Relaxed structures: P4/mmm MnPt(001) on P-43m Cu3NbS4(100)

4 cells of MnPt(001) on 2 of Cu3NbS4(100), with [1-10] along [011]; the film is strained by −3.6% and −3.6% in the plane and +4.0% along its normal. The learned potential PET-MAD placed the film on the substrate, for up to three pairs of terminations. DFT then relaxed up to 6 Å on each side of the interface, with the rest of the substrate held and the rest of the film rigid, and the same atoms of each slab alone.

The interface (24 Cu, 32 Mn, 8 Nb, 32 Pt and 32 S atoms), relaxed in r2SCAN+rVV10:
128
Lattice="5.4478 5.4478 0 -5.4478 5.4478 0 0 0 48" pbc="T T F"
Cu 2.723 2.729 6.564
S 1.376 1.378 7.724
S -1.334 4.114 7.727
S 1.337 6.786 7.726
S -1.372 9.522 7.723
Nb -2.721 2.725 8.908
Nb 2.727 2.726 9.092
Cu 0 2.785 9.056
Cu -2.665 5.447 9.054
Cu 2.659 5.452 9.056
Cu 0.005 8.108 9.058
S 4.041 6.854 10.308
S 1.407 9.488 10.309
S 1.392 4.055 10.412
S -1.394 6.839 10.414
Cu -2.723 2.725 11.705
Cu 2.723 2.725 11.778
S 1.389 1.389 13.13
S -1.389 4.059 13.13
S 4.058 4.059 13.13
S 1.389 6.837 13.13
Nb -2.724 2.724 14.465
Cu 0 2.724 14.465
Nb 2.724 2.724 14.465
Cu -2.724 5.448 14.465
Cu 2.724 5.448 14.465
Cu 0 8.172 14.465
S -1.389 1.389 15.799
S -4.059 4.059 15.799
S 1.389 4.059 15.799
S -1.389 6.837 15.799
Cu -2.724 2.724 17.188
Cu 2.724 2.724 17.188
S 1.389 1.389 18.578
S -1.389 4.059 18.578
S 4.058 4.059 18.578
S 1.389 6.837 18.578
Nb -2.724 2.724 19.912
Cu 0 2.724 19.912
Nb 2.724 2.724 19.912
Cu -2.724 5.448 19.912
Cu 2.724 5.448 19.912
Cu 0 8.172 19.912
S -1.389 1.389 21.247
S -4.059 4.059 21.247
S 1.389 4.059 21.247
S -1.389 6.837 21.247
Cu 2.765 2.767 22.545
Cu -2.672 2.773 22.669
S 4.106 4.106 23.742
S 1.47 1.473 23.807
S -1.349 4.096 23.958
S 1.44 6.879 24.07
Cu 3.068 5.63 24.912
Cu 0.19 8.512 24.897
Cu 0.004 2.666 24.981
Cu -2.789 5.445 24.97
Nb -2.65 8.233 25.273
Nb -2.645 2.803 25.651
S -0.993 1.183 26.395
S -4.266 4.451 26.385
Cu 0.982 6.422 26.441
S 1.256 4.005 26.622
S -1.435 6.687 26.622
Mn -2.85 8.025 28.157
Mn -0.207 2.593 28.279
Mn -2.837 5.217 28.276
Mn 2.576 5.33 28.343
Mn -0.096 8.005 28.342
Mn 2.542 7.965 28.316
Mn -0.152 10.726 28.31
Mn -0.151 5.278 28.426
Pt -4.214 6.661 30.075
Pt -1.516 9.359 30.112
Pt -1.521 3.907 30.165
Pt 1.227 3.907 30.219
Pt 3.949 6.643 30.204
Pt -1.52 6.654 30.22
Pt 1.224 6.651 30.218
Pt 1.216 9.377 30.202
Mn -0.134 2.551 32.085
Mn -2.876 5.294 32.085
Mn -0.148 5.279 32.084
Mn 2.595 5.278 32.091
Mn -2.866 8.009 32.09
Mn -0.15 8.022 32.091
Mn 2.587 8.015 32.103
Mn -0.134 10.74 32.074
Pt -1.503 3.925 33.972
Pt 1.221 3.925 33.972
Pt -4.226 6.649 33.972
Pt -1.503 6.649 33.972
Pt 1.221 6.649 33.972
Pt 3.945 6.649 33.972
Pt -1.502 9.373 33.972
Pt 1.221 9.373 33.972
Mn -0.141 2.563 35.869
Mn -2.864 5.287 35.869
Mn -0.14 5.287 35.869
Mn 2.583 5.287 35.869
Mn -2.864 8.011 35.869
Mn -0.14 8.011 35.869
Mn 2.583 8.011 35.869
Mn -0.14 10.735 35.869
Pt -1.503 3.925 37.765
Pt 1.221 3.925 37.765
Pt -4.226 6.649 37.765
Pt -1.503 6.649 37.765
Pt 1.221 6.649 37.765
Pt 3.945 6.649 37.765
Pt -1.502 9.373 37.765
Pt 1.221 9.373 37.765
Mn -0.141 2.563 39.662
Mn -2.864 5.287 39.662
Mn -0.14 5.287 39.662
Mn 2.583 5.287 39.662
Mn -2.864 8.011 39.662
Mn -0.14 8.011 39.662
Mn 2.583 8.011 39.662
Mn -0.14 10.735 39.662
Pt -1.503 3.925 41.558
Pt 1.221 3.925 41.558
Pt -4.226 6.649 41.558
Pt -1.503 6.649 41.558
Pt 1.221 6.649 41.558
Pt 3.945 6.649 41.558
Pt -1.502 9.373 41.558
Pt 1.221 9.373 41.558

The strained slab of P4/mmm MnPt(001) alone (32 Mn and 32 Pt atoms), relaxed in r2SCAN+rVV10:
64
Lattice="5.4478 5.4478 0 -5.4478 5.4478 0 0 0 26.88" pbc="T T F"
Mn -0.127 2.577 6.814
Mn -2.85 5.301 6.814
Mn -0.126 5.301 6.814
Mn 2.597 5.301 6.814
Mn -2.85 8.025 6.814
Mn -0.126 8.025 6.814
Mn 2.597 8.025 6.814
Mn -0.126 10.749 6.814
Pt -1.489 3.939 8.688
Pt 1.235 3.939 8.688
Pt -4.212 6.663 8.688
Pt -1.489 6.663 8.688
Pt 1.235 6.663 8.688
Pt 3.959 6.663 8.688
Pt -1.489 9.387 8.688
Pt 1.235 9.387 8.688
Mn -0.127 2.577 10.605
Mn -2.85 5.301 10.605
Mn -0.126 5.301 10.605
Mn 2.597 5.301 10.605
Mn -2.85 8.025 10.605
Mn -0.127 8.025 10.605
Mn 2.597 8.025 10.605
Mn -0.127 10.749 10.605
Pt -1.488 3.939 12.492
Pt 1.235 3.939 12.492
Pt -4.212 6.663 12.492
Pt -1.488 6.663 12.492
Pt 1.235 6.663 12.492
Pt 3.959 6.663 12.492
Pt -1.488 9.387 12.492
Pt 1.235 9.387 12.492
Mn -0.127 2.577 14.388
Mn -2.85 5.301 14.388
Mn -0.126 5.301 14.388
Mn 2.597 5.301 14.388
Mn -2.85 8.025 14.388
Mn -0.126 8.025 14.388
Mn 2.597 8.025 14.388
Mn -0.126 10.749 14.388
Pt -1.488 3.939 16.285
Pt 1.235 3.939 16.285
Pt -4.212 6.663 16.285
Pt -1.488 6.663 16.285
Pt 1.235 6.663 16.285
Pt 3.959 6.663 16.285
Pt -1.488 9.387 16.285
Pt 1.235 9.387 16.285
Mn -0.127 2.577 18.182
Mn -2.85 5.301 18.182
Mn -0.126 5.301 18.182
Mn 2.597 5.301 18.182
Mn -2.85 8.025 18.182
Mn -0.126 8.025 18.182
Mn 2.597 8.025 18.182
Mn -0.126 10.749 18.182
Pt -1.488 3.939 20.078
Pt 1.235 3.939 20.078
Pt -4.212 6.663 20.078
Pt -1.488 6.663 20.078
Pt 1.235 6.663 20.078
Pt 3.959 6.663 20.078
Pt -1.488 9.387 20.078
Pt 1.235 9.387 20.078
